Relaxed structures from a DFT study of La in place of Zr paired with a vacancy of O at the 180° domain wall on (010) in polar orthorhombic (Pca21) ZrO2

They can include metastable forms and reference structures, such as a clean host or a free molecule. Learned potentials proposed many of the starting structures, and made any amorphous part.

The defect with the wall at one place (LaO111Zr55, charge +1), relaxed in r2SCAN+rVV10:
167
Lattice="5.0826 5.2714 0 -5.0826 5.2714 0 0.0007 0.0002 35.3542" pbc="T T T"
O -1.286 1.366 0.255
O -3.829 6.519 0.256
O 1.254 6.52 0.255
O -1.287 6.637 0.254
Zr 0.016 2.805 1.187
Zr -2.525 5.084 1.19
Zr 2.557 5.084 1.189
Zr 0.016 8.076 1.188
O -3.162 3.294 2.145
O 1.921 3.295 2.145
O -0.619 4.598 2.144
O -0.619 9.87 2.144
O -0.607 1.961 2.928
O -3.147 5.935 2.928
O 1.935 5.936 2.928
O -0.607 7.232 2.927
Zr 0.045 0.168 3.881
Zr 0.045 5.439 3.881
Zr -2.496 7.732 3.883
Zr 2.587 7.732 3.883
O -1.224 3.879 4.839
O -3.765 4.024 4.839
O 1.318 4.024 4.839
O -1.224 9.15 4.839
O 1.321 1.389 5.264
O -1.22 6.515 5.264
O 3.863 6.515 5.264
O 1.321 6.661 5.264
Zr 0.051 2.808 6.206
Zr -2.491 5.1 6.207
Zr 2.592 5.1 6.207
Zr 0.051 8.08 6.206
O -3.136 3.308 7.176
O 1.946 3.308 7.176
O -0.594 4.604 7.175
O -0.593 9.875 7.175
O -0.594 1.975 7.959
O -3.134 5.94 7.96
O 1.949 5.94 7.959
O -0.594 7.246 7.959
Zr 0.048 0.183 8.899
Zr 0.047 5.455 8.899
Zr -2.494 7.735 8.902
Zr 2.59 7.736 8.901
O -1.249 4.018 9.849
O 3.833 4.017 9.848
O 1.293 9.177 9.85
O 1.293 3.905 9.852
O 1.319 1.388 10.3
O -1.221 6.536 10.301
O 3.862 6.535 10.301
O 1.32 6.658 10.299
Zr 0.015 2.821 11.21
Zr -2.524 5.105 11.212
Zr 2.558 5.106 11.209
Zr 0.019 8.092 11.207
O -1.881 3.318 12.192
O -4.419 4.611 12.194
O 0.667 4.607 12.199
O -1.871 8.596 12.197
O 0.639 1.981 12.973
O 3.184 5.95 12.973
O -1.898 5.952 12.973
O 0.642 7.256 12.971
Zr -0.017 0.181 13.899
Zr -0.006 5.459 13.905
Zr -2.549 7.75 13.899
Zr 2.53 7.747 13.905
O 1.279 3.888 14.901
O -1.267 4.045 14.885
O 3.802 4.048 14.913
O 1.271 9.164 14.894
O -1.29 1.415 15.317
O -3.831 6.521 15.296
O 1.257 6.513 15.301
O -1.292 6.698 15.313
Zr 0.01 2.808 16.221
Zr -2.553 5.133 16.222
Zr 2.543 5.124 16.25
Zr -0.001 8.099 16.249
O -1.823 3.368 17.231
O -4.401 4.613 17.247
O 0.694 4.572 17.252
O -1.815 8.648 17.341
O 0.695 7.217 17.94
O 0.655 1.951 17.991
O 3.21 5.946 18.02
O -1.882 5.985 17.978
Zr -0.062 5.449 18.881
Zr 2.575 7.79 18.885
Zr -0.018 0.18 18.963
Zr -2.588 7.755 18.982
O 1.274 9.153 19.804
O 1.244 3.911 19.943
O -1.295 4.086 19.951
O 1.244 6.567 20.246
O -1.307 1.463 20.343
O 3.762 4.027 20.263
O -3.834 6.514 20.322
O -1.292 6.735 20.365
Zr 2.398 5.277 21.238
Zr 0.142 8.055 21.205
Zr -0.03 2.849 21.332
Zr -2.536 5.14 21.331
O -4.349 4.538 22.097
O 0.62 4.677 22.268
O -1.869 3.338 22.369
O 0.854 2.111 22.962
O 2.96 5.882 23.025
O -1.914 6.094 23.059
O 0.53 7.328 23.061
La -0.028 0.081 24.035
Zr -0.082 5.409 24.079
Zr 2.451 7.725 24.115
Zr -2.668 7.639 24.351
O 1.124 3.855 25.08
O 3.635 3.872 25.106
O -1.375 4.033 25.051
O 1.255 8.985 25.232
O 1.174 6.431 25.405
O -1.315 6.551 25.54
O 3.666 6.705 25.514
O 1.265 1.323 25.635
Zr -0.11 2.8 26.519
Zr -2.598 5.036 26.547
Zr 2.437 5.088 26.493
Zr -0.089 8.001 26.526
O -1.911 3.325 27.51
O 3.139 3.301 27.477
O 0.602 4.58 27.46
O 0.579 9.843 27.451
O 0.588 1.944 28.226
O -1.922 5.949 28.218
O 3.152 5.944 28.187
O 0.651 7.176 28.19
Zr -0.067 0.147 29.193
Zr -0.064 5.413 29.22
Zr -2.614 7.725 29.209
Zr 2.487 7.708 29.229
O 1.2 9.12 30.142
O 1.198 3.858 30.154
O -1.339 4.017 30.162
O 3.739 4.019 30.15
O -3.875 6.49 30.565
O 1.209 6.492 30.564
O 3.75 6.642 30.567
O -1.329 6.652 30.563
Zr -0.061 2.787 31.545
Zr -2.606 5.086 31.543
Zr 2.481 5.08 31.547
Zr -0.063 8.064 31.54
O -1.948 3.287 32.486
O 3.137 3.288 32.487
O 0.595 4.583 32.489
O 0.594 9.858 32.485
O 0.617 1.95 33.266
O -1.926 5.926 33.264
O 3.158 5.926 33.267
O 0.616 7.222 33.262
Zr -0.024 0.164 34.236
Zr -0.024 5.436 34.235
Zr -2.565 7.716 34.238
Zr 2.517 7.717 34.237
O -1.261 3.882 35.158
O -3.801 4.003 35.157
O 1.282 4.003 35.157
O -1.26 9.153 35.158

The defect with the wall at one place (LaO111Zr55, charge +1), relaxed in r2SCAN+rVV10:
167
Lattice="5.0826 5.2714 0 -5.0826 5.2714 0 0.0007 0.0002 35.3542" pbc="T T T"
O -1.236 1.396 0.205
O -3.779 6.546 0.211
O 1.304 6.545 0.21
O -1.235 6.668 0.209
Zr 0.066 2.831 1.114
Zr -2.474 5.117 1.12
Zr 2.609 5.117 1.117
Zr 0.069 8.103 1.117
O -3.123 3.334 2.106
O 1.951 3.341 2.112
O -0.582 4.62 2.111
O -0.584 9.89 2.109
O -0.557 1.994 2.874
O -3.094 5.966 2.881
O 1.985 5.968 2.882
O -0.553 7.265 2.881
Zr 0.102 0.2 3.809
Zr 0.112 5.469 3.808
Zr -2.438 7.77 3.809
Zr 2.648 7.766 3.813
O -1.172 3.9 4.819
O -3.721 4.065 4.811
O 1.375 4.08 4.838
O -1.186 9.173 4.814
O -1.159 1.251 5.198
O 1.386 1.458 5.211
O -1.151 6.531 5.211
O 1.39 6.72 5.229
Zr -2.439 5.155 6.138
Zr 0.081 8.101 6.143
Zr 0.092 2.838 6.16
Zr 2.635 5.16 6.165
O -3.224 3.423 7.207
O -0.64 4.597 7.22
O -0.652 9.842 7.179
O 1.857 3.437 7.28
O -0.645 1.951 7.821
O -3.105 6.038 7.834
O 1.943 5.999 7.926
O -0.574 7.223 7.901
Zr -2.437 2.557 8.815
Zr -4.897 5.458 8.787
Zr 0.151 5.453 8.877
Zr -2.362 7.829 8.857
O -1.142 3.868 9.867
O -1.09 9.203 9.89
O -3.653 4.179 9.961
O -1.109 1.239 10.128
O 1.382 1.554 10.094
O 1.399 4.156 10.21
O 1.4 6.863 10.247
O -1.132 6.504 10.266
Zr 0.021 2.717 11.172
Zr -2.396 5.194 11.278
Zr 2.702 5.375 11.261
Zr 0.039 8.08 11.285
O -0.696 4.409 12.313
O -3.489 3.677 12.472
O 3.613 3.999 12.456
O -1.056 1.756 12.606
O -3.311 6.641 12.568
O 1.747 6.006 12.908
O -0.616 7.012 12.942
La -4.938 5.305 13.86
Zr 0.102 5.34 14.027
Zr -2.255 7.72 14.074
Zr 2.59 7.694 14.061
O -1.079 3.764 14.945
O 1.492 3.983 14.852
O -3.568 3.917 15.13
O -1.099 8.983 15.193
O -1.145 6.411 15.337
O 3.859 6.536 15.386
O -3.605 6.65 15.367
O 1.359 6.582 15.374
Zr 0.148 2.712 16.367
Zr -2.384 5.058 16.436
Zr 2.69 5.05 16.404
Zr 0.198 8 16.481
O -0.532 4.535 17.327
O 1.957 3.303 17.361
O -0.562 9.823 17.412
O -3.103 3.307 17.459
O -0.567 1.902 18.082
O -3.121 5.941 18.09
O 1.949 5.947 18.069
O -0.615 7.14 18.093
Zr -4.954 5.399 19.114
Zr 0.123 5.384 19.095
Zr -2.432 7.713 19.099
Zr 2.68 7.692 19.133
O -1.129 3.833 20.05
O -3.676 4.01 20.075
O 1.408 4.008 20.053
O -1.139 9.095 20.06
O -1.138 1.197 20.47
O -1.145 6.47 20.455
O -3.682 6.647 20.463
O 1.392 6.624 20.457
Zr 0.132 2.775 21.449
Zr -2.41 5.076 21.447
Zr 0.128 8.041 21.44
Zr 2.67 5.064 21.45
O -3.067 3.272 22.391
O 2.007 3.277 22.395
O -0.527 4.572 22.391
O -0.531 9.838 22.395
O -0.549 1.937 23.168
O -3.092 5.916 23.167
O 1.993 5.915 23.168
O -0.554 7.207 23.165
Zr 0.093 0.152 24.137
Zr 0.094 5.426 24.138
Zr -2.447 7.706 24.143
Zr 2.635 7.708 24.139
O 1.333 3.874 25.065
O -1.21 3.994 25.062
O 1.333 9.146 25.065
O -1.211 9.264 25.064
O -1.182 1.239 25.515
O -1.182 6.512 25.515
O -3.725 6.629 25.513
O 1.357 6.63 25.512
Zr 0.056 2.798 26.445
Zr -2.485 5.078 26.449
Zr 2.597 5.079 26.449
Zr 0.057 8.07 26.446
O -1.846 3.29 27.406
O -4.389 4.593 27.406
O 0.693 4.593 27.405
O -1.845 8.562 27.407
O 0.684 1.958 28.188
O -1.86 5.932 28.189
O 3.222 5.932 28.189
O 0.684 7.229 28.188
Zr 0.032 0.167 29.14
Zr 0.032 5.438 29.14
Zr -2.51 7.73 29.143
Zr 2.572 7.73 29.143
O 1.303 3.879 30.101
O -1.24 4.025 30.101
O 3.843 4.025 30.101
O 1.303 9.151 30.101
O -1.243 1.391 30.525
O -3.786 6.515 30.526
O 1.297 6.515 30.526
O -1.243 6.662 30.525
Zr 0.028 2.81 31.466
Zr -2.512 5.103 31.468
Zr 2.57 5.103 31.469
Zr 0.028 8.082 31.465
O -1.863 3.313 32.439
O -4.407 4.606 32.438
O 0.675 4.606 32.438
O -1.863 8.585 32.439
O 0.678 1.98 33.221
O -1.866 5.946 33.222
O 3.216 5.946 33.221
O 0.677 7.252 33.221
Zr 0.036 0.19 34.159
Zr 0.036 5.462 34.159
Zr -2.505 7.742 34.163
Zr 2.576 7.743 34.163
O -1.209 3.915 35.115
O -3.749 4.026 35.112
O 1.335 4.026 35.112
O -1.21 9.186 35.116

The defect with the wall at one place (LaO111Zr55, charge +1), relaxed in r2SCAN+rVV10:
167
Lattice="5.0826 5.2714 0 -5.0826 5.2714 0 0.0007 0.0002 35.3542" pbc="T T T"
O -1.28 1.377 0.232
O -3.823 6.527 0.233
O 1.26 6.527 0.234
O -1.28 6.648 0.232
Zr 0.024 2.813 1.152
Zr -2.517 5.094 1.154
Zr 2.566 5.093 1.154
Zr 0.024 8.085 1.153
O -3.155 3.306 2.123
O 1.928 3.305 2.123
O -0.613 4.605 2.122
O -0.612 9.877 2.123
O -0.594 1.971 2.905
O -3.134 5.942 2.906
O 1.948 5.942 2.906
O -0.595 7.243 2.905
Zr 0.058 0.177 3.846
Zr 0.057 5.448 3.845
Zr -2.484 7.739 3.848
Zr 2.6 7.74 3.847
O -1.215 3.888 4.817
O -3.756 4.033 4.819
O 1.326 4.032 4.816
O -1.214 9.16 4.818
O -1.204 1.25 5.244
O 1.337 1.399 5.242
O -1.204 6.523 5.242
O 1.337 6.671 5.241
Zr 0.062 2.816 6.173
Zr -2.477 5.109 6.174
Zr 2.601 5.109 6.17
Zr 0.064 8.086 6.17
O -3.126 3.318 7.155
O 1.955 3.318 7.152
O -0.579 4.611 7.153
O -0.589 9.876 7.159
O -0.577 1.982 7.941
O -3.121 5.946 7.937
O 1.966 5.946 7.934
O -0.577 7.256 7.937
Zr 0.058 0.187 8.865
Zr 0.067 5.465 8.869
Zr -2.474 7.745 8.86
Zr 2.604 7.742 8.868
O -3.773 3.916 9.826
O 1.317 3.914 9.832
O -1.23 4.026 9.818
O 3.841 4.022 9.844
O -1.204 1.267 10.288
O 1.338 1.4 10.268
O -1.206 6.548 10.283
O 1.34 6.667 10.275
Zr 0.039 2.822 11.163
Zr -2.522 5.126 11.163
Zr 2.577 5.112 11.192
Zr 0.032 8.108 11.188
O -1.841 3.341 12.145
O -4.415 4.635 12.166
O 0.68 4.598 12.169
O -1.833 8.625 12.253
O -1.9 5.967 12.944
O 0.669 7.239 12.911
O 0.634 1.971 12.955
O 3.191 5.926 12.987
Zr -0.052 5.456 13.826
Zr 2.584 7.787 13.828
Zr -0.008 0.189 13.906
Zr -2.577 7.751 13.924
O 1.288 9.164 14.738
O 1.254 3.919 14.876
O -1.284 4.078 14.884
O 3.771 4.02 15.194
O 1.26 6.574 15.192
O -1.293 1.458 15.29
O -3.82 6.523 15.268
O -1.278 6.73 15.31
Zr 0.153 8.059 16.142
Zr 2.41 5.276 16.174
Zr -0.02 2.851 16.268
Zr -2.524 5.138 16.268
O -4.346 4.545 17.03
O 0.621 4.682 17.201
O -1.867 3.335 17.303
O 0.855 2.116 17.904
O 2.959 5.88 17.966
O -1.914 6.091 18
O 0.528 7.334 18.001
La -0.024 0.082 18.971
Zr -0.078 5.411 19.016
Zr 2.454 7.726 19.054
Zr -2.665 7.641 19.29
O 1.127 3.858 20.018
O 3.638 3.874 20.046
O -1.372 4.034 19.988
O 1.258 8.987 20.171
O 1.177 6.433 20.342
O -1.311 6.552 20.479
O 3.669 6.707 20.451
O 1.267 1.324 20.573
Zr 2.439 5.091 21.431
Zr -0.107 2.801 21.457
Zr -2.595 5.038 21.485
Zr -0.086 8.003 21.464
O 3.143 3.304 22.417
O 0.606 4.58 22.401
O 0.584 9.843 22.392
O -1.907 3.328 22.45
O 3.153 5.947 23.123
O 0.652 7.176 23.126
O 0.589 1.944 23.162
O -1.92 5.952 23.154
Zr -0.071 0.147 24.131
Zr -2.619 7.728 24.146
Zr -0.068 5.412 24.158
Zr 2.483 7.711 24.167
O 1.192 3.854 25.1
O -1.345 4.023 25.107
O 3.733 4.026 25.096
O 1.195 9.116 25.087
O -3.88 6.484 25.499
O 1.205 6.486 25.499
O -1.333 6.66 25.497
O 3.745 6.651 25.502
Zr -0.063 2.783 26.488
Zr -2.608 5.092 26.486
Zr 2.48 5.086 26.491
Zr -0.065 8.06 26.483
O -1.922 3.306 27.451
O 3.163 3.307 27.452
O 0.622 4.566 27.454
O 0.62 9.841 27.45
O 0.635 1.931 28.186
O -1.909 5.948 28.183
O 3.176 5.948 28.186
O 0.634 7.202 28.182
Zr -0.046 0.155 29.178
Zr -0.046 5.427 29.177
Zr -2.588 7.727 29.18
Zr 2.494 7.728 29.178
O 1.221 3.862 30.131
O -1.322 4.024 30.13
O 3.761 4.024 30.13
O 1.22 9.133 30.13
O -1.318 1.386 30.543
O -3.86 6.501 30.544
O 1.222 6.501 30.543
O -1.318 6.657 30.543
Zr -0.046 2.798 31.508
Zr -2.587 5.092 31.509
Zr 2.495 5.093 31.509
Zr -0.046 8.069 31.508
O -1.931 3.299 32.465
O 3.152 3.3 32.465
O 0.609 4.594 32.465
O 0.61 9.865 32.464
O 0.625 1.962 33.243
O -1.918 5.934 33.243
O 3.165 5.934 33.243
O 0.625 7.234 33.243
Zr -0.015 0.174 34.2
Zr -0.015 5.446 34.201
Zr -2.556 7.726 34.202
Zr 2.526 7.726 34.202
O -1.254 3.893 35.136
O -3.794 4.01 35.135
O 1.288 4.01 35.135
O -1.254 9.165 35.136

The defect with the wall at one place (LaO111Zr55, charge +1), relaxed in r2SCAN+rVV10:
167
Lattice="5.0826 5.2714 0 -5.0826 5.2714 0 0.0007 0.0002 35.3542" pbc="T T T"
O -1.287 1.379 0.232
O -3.83 6.529 0.233
O 1.253 6.53 0.233
O -1.287 6.65 0.231
Zr 0.016 2.815 1.153
Zr -2.525 5.097 1.154
Zr 2.557 5.096 1.155
Zr 0.016 8.086 1.153
O -3.168 3.31 2.126
O 1.915 3.309 2.125
O -0.625 4.605 2.124
O -0.625 9.877 2.125
O -0.608 1.973 2.903
O -3.147 5.945 2.904
O 1.935 5.945 2.904
O -0.607 7.244 2.903
Zr 0.048 0.179 3.846
Zr 0.046 5.45 3.845
Zr -2.494 7.743 3.847
Zr 2.589 7.743 3.846
O -1.227 3.885 4.823
O -3.768 4.04 4.827
O 1.315 4.039 4.823
O -1.226 9.157 4.825
O 1.324 1.409 5.238
O -1.216 6.518 5.238
O 3.867 6.516 5.239
O 1.324 6.681 5.238
Zr 0.044 2.814 6.176
Zr -2.494 5.116 6.178
Zr 2.584 5.116 6.175
Zr 0.047 8.085 6.174
O -3.177 3.342 7.185
O 1.904 3.341 7.183
O -0.629 4.597 7.174
O -0.643 9.858 7.188
O -0.622 1.968 7.919
O -3.158 5.975 7.915
O 1.927 5.97 7.916
O -0.616 7.239 7.919
Zr 0.058 0.186 8.863
Zr 0.065 5.454 8.867
Zr -2.47 7.76 8.865
Zr 2.599 7.755 8.874
O -1.212 3.895 9.849
O -3.765 4.06 9.854
O 1.335 4.052 9.864
O -1.205 9.16 9.894
O -1.189 1.243 10.285
O 1.35 1.423 10.261
O -1.19 6.525 10.275
O 1.341 6.686 10.269
Zr 0.075 2.819 11.188
Zr -2.483 5.134 11.186
Zr 2.607 5.113 11.22
Zr 0.067 8.086 11.212
O -3.11 3.319 12.131
O 1.928 3.335 12.217
O -0.624 4.6 12.197
O -0.639 9.839 12.316
O -0.546 1.979 12.958
O -3.136 5.966 12.965
O 1.945 5.964 12.956
O -0.601 7.261 12.984
Zr -2.411 2.507 13.815
Zr 0.03 5.45 13.876
Zr -2.479 7.756 13.926
Zr 0.105 0.195 13.959
O -3.753 3.901 14.725
O 1.291 3.949 14.872
O -1.242 4.028 14.877
O 3.769 3.926 15.236
O 1.378 6.708 15.227
O -1.191 1.277 15.308
O 1.371 1.434 15.309
O -1.166 6.546 15.338
Zr 2.436 5.27 16.177
Zr 0.182 8.063 16.161
Zr 0.023 2.847 16.264
Zr -2.471 5.112 16.273
O -4.356 4.604 16.974
O 0.588 4.705 17.177
O -1.891 3.295 17.276
O 0.833 2.145 17.946
O 2.927 5.841 17.998
O -1.93 6.073 18.02
O 0.507 7.373 18.037
La -0.006 0.073 18.96
Zr -0.062 5.415 19.023
Zr 2.47 7.718 19.066
Zr -2.652 7.641 19.297
O 1.149 3.869 20.025
O -1.351 4.027 19.978
O 3.66 3.872 20.054
O 1.281 8.993 20.172
O 1.193 6.441 20.354
O -1.294 6.547 20.484
O 3.691 6.699 20.451
O -3.8 6.594 20.577
Zr 2.459 5.09 21.433
Zr -0.09 2.801 21.458
Zr -2.579 5.038 21.485
Zr -0.069 8.007 21.466
O -1.893 3.324 22.446
O 3.156 3.303 22.421
O 0.618 4.581 22.403
O 0.599 9.844 22.395
O 3.164 5.948 23.126
O 0.66 7.178 23.131
O 0.6 1.945 23.164
O -1.912 5.95 23.158
Zr -0.06 0.148 24.133
Zr -2.608 7.728 24.149
Zr -0.057 5.413 24.159
Zr 2.494 7.712 24.168
O 1.202 3.855 25.102
O -1.335 4.023 25.107
O 3.744 4.027 25.097
O 1.205 9.117 25.089
O -1.327 1.38 25.503
O -3.87 6.485 25.501
O 1.215 6.488 25.5
O -1.323 6.66 25.499
Zr -0.055 2.785 26.489
Zr -2.6 5.093 26.486
Zr 2.488 5.087 26.491
Zr -0.056 8.062 26.484
O -1.915 3.307 27.452
O 3.169 3.308 27.453
O 0.628 4.569 27.454
O 0.626 9.843 27.451
O 0.639 1.932 28.187
O -1.905 5.95 28.185
O 3.18 5.95 28.187
O 0.638 7.204 28.183
Zr -0.043 0.156 29.179
Zr -0.043 5.429 29.177
Zr -2.585 7.729 29.18
Zr 2.497 7.729 29.178
O 1.223 3.864 30.131
O -1.32 4.026 30.13
O 3.763 4.026 30.13
O 1.222 9.135 30.13
O -1.316 1.387 30.544
O -3.858 6.503 30.544
O 1.224 6.503 30.543
O -1.316 6.659 30.543
Zr -0.046 2.8 31.507
Zr -2.586 5.094 31.509
Zr 2.496 5.094 31.509
Zr -0.046 8.071 31.508
O -1.932 3.301 32.465
O 3.15 3.301 32.465
O 0.607 4.596 32.464
O 0.608 9.867 32.464
O 0.621 1.964 33.243
O -1.921 5.936 33.243
O 3.161 5.936 33.243
O 0.621 7.236 33.243
Zr -0.021 0.176 34.2
Zr -0.02 5.447 34.2
Zr -2.562 7.728 34.202
Zr 2.521 7.728 34.202
O -1.261 3.895 35.136
O -3.801 4.012 35.135
O 1.282 4.012 35.135
O -1.261 9.167 35.136

The defect with the wall at one place (LaO111Zr55, charge +1), relaxed in r2SCAN+rVV10:
167
Lattice="5.0826 5.2714 0 -5.0826 5.2714 0 0.0007 0.0002 35.3542" pbc="T T T"
O -1.22 1.376 0.227
O -3.764 6.527 0.231
O 1.319 6.527 0.23
O -1.22 6.647 0.227
Zr 0.08 2.814 1.147
Zr 0.079 8.085 1.146
Zr -2.462 5.098 1.151
Zr 2.62 5.098 1.151
O -3.111 3.315 2.123
O 1.972 3.314 2.123
O -0.566 4.607 2.122
O -0.566 9.878 2.122
O -0.553 1.981 2.9
O -3.091 5.949 2.902
O 1.991 5.95 2.901
O -0.553 7.252 2.901
Zr 0.097 0.187 3.838
Zr 0.097 5.459 3.839
Zr -2.443 7.75 3.843
Zr 2.639 7.75 3.843
O -1.183 3.897 4.823
O -3.723 4.051 4.822
O 1.361 4.051 4.823
O -1.183 9.167 4.825
O -1.169 1.254 5.233
O 1.371 1.423 5.235
O -1.169 6.526 5.236
O 1.371 6.694 5.234
Zr 0.085 2.826 6.168
Zr -2.456 5.131 6.174
Zr 2.627 5.133 6.172
Zr 0.089 8.097 6.171
O -3.147 3.362 7.183
O 1.926 3.369 7.189
O -0.606 4.603 7.188
O -0.609 9.873 7.186
O -0.591 1.983 7.905
O -3.128 5.99 7.911
O 1.951 5.992 7.913
O -0.588 7.254 7.913
Zr 0.093 0.203 8.86
Zr 0.103 5.472 8.859
Zr -2.447 7.781 8.86
Zr 2.64 7.777 8.865
O -1.181 3.903 9.879
O -3.729 4.08 9.87
O 1.367 4.094 9.895
O -1.195 9.174 9.872
O -1.165 1.256 10.248
O 1.38 1.47 10.262
O -1.157 6.535 10.262
O 1.384 6.733 10.279
Zr 0.085 2.847 11.214
Zr -2.448 5.166 11.194
Zr 2.628 5.17 11.218
Zr 0.073 8.109 11.197
O -0.654 9.859 12.225
O -3.23 3.43 12.257
O 1.853 3.443 12.33
O -0.645 4.611 12.272
O -0.66 1.966 12.876
O -3.118 6.045 12.897
O 1.924 6.009 12.98
O -0.591 7.24 12.959
Zr 0.161 0.202 13.841
Zr -2.462 2.563 13.869
Zr 0.128 5.473 13.928
Zr -2.389 7.837 13.919
O -1.169 3.888 14.911
O -1.116 9.228 14.926
O -3.683 4.175 15.006
O -1.135 1.259 15.181
O 1.359 1.556 15.166
O 1.38 4.158 15.245
O -1.151 6.53 15.33
O 1.38 6.865 15.309
Zr -0.009 2.746 16.221
Zr -2.418 5.194 16.322
Zr 2.681 5.376 16.297
Zr 0.019 8.105 16.33
O -0.7 4.447 17.339
O -3.494 3.7 17.517
O 3.603 4.002 17.477
O -3.275 6.635 17.641
O -1.052 1.779 17.666
O 1.756 5.972 17.983
O -0.576 7.07 18.041
La -4.948 5.314 18.903
Zr 0.051 5.362 19.09
Zr -2.29 7.742 19.127
Zr 2.531 7.652 19.111
O 1.32 3.812 19.84
O -1.245 3.959 19.998
O 1.376 8.984 20.198
O -1.225 9.195 20.2
O -1.256 1.332 20.42
O -1.185 6.495 20.431
O 1.317 6.505 20.442
O -3.635 6.602 20.438
Zr 0.082 2.728 21.384
Zr -2.477 5.022 21.465
Zr 2.606 5.069 21.459
Zr 0.055 7.999 21.507
O 0.738 4.531 22.324
O -1.751 3.276 22.428
O -4.33 4.531 22.436
O -1.807 8.548 22.464
O 0.742 1.891 23.119
O -1.765 5.92 23.132
O 3.292 5.915 23.133
O 0.778 7.143 23.163
Zr 0.061 0.122 24.148
Zr 0.068 5.372 24.128
Zr 2.619 7.703 24.148
Zr -2.488 7.686 24.153
O 1.315 3.823 25.08
O -1.218 4.001 25.103
O 1.326 9.089 25.099
O -1.22 9.271 25.106
O -1.211 1.364 25.495
O -3.757 6.458 25.5
O 1.33 6.451 25.499
O -1.203 6.618 25.491
Zr 0.056 2.765 26.483
Zr -2.483 5.062 26.485
Zr 2.598 5.065 26.483
Zr 0.057 8.028 26.474
O 0.737 4.544 27.45
O -1.809 8.548 27.446
O -1.802 3.284 27.452
O -4.347 4.543 27.452
O 0.741 1.908 28.182
O -1.802 5.927 28.184
O 3.282 5.928 28.18
O 0.742 7.179 28.181
Zr 0.055 0.134 29.169
Zr 0.054 5.408 29.17
Zr -2.488 7.711 29.173
Zr 2.593 7.71 29.174
O 1.316 3.846 30.127
O -1.227 4.009 30.127
O 3.856 4.009 30.126
O 1.317 9.116 30.129
O -1.224 1.37 30.54
O -3.767 6.486 30.541
O 1.316 6.486 30.541
O -1.223 6.641 30.54
Zr 0.042 2.786 31.499
Zr -2.498 5.08 31.503
Zr 2.585 5.079 31.503
Zr 0.042 8.058 31.5
O -1.848 3.288 32.462
O -4.394 4.586 32.46
O 0.689 4.585 32.46
O -1.848 8.56 32.461
O 0.698 1.955 33.24
O -1.847 5.927 33.241
O 3.236 5.927 33.241
O 0.698 7.226 33.24
Zr 0.051 0.169 34.191
Zr 0.051 5.44 34.191
Zr -2.491 7.723 34.196
Zr 2.592 7.723 34.196
O -1.194 3.893 35.135
O -3.734 4.008 35.131
O 1.349 4.007 35.131
O -1.194 9.165 35.135
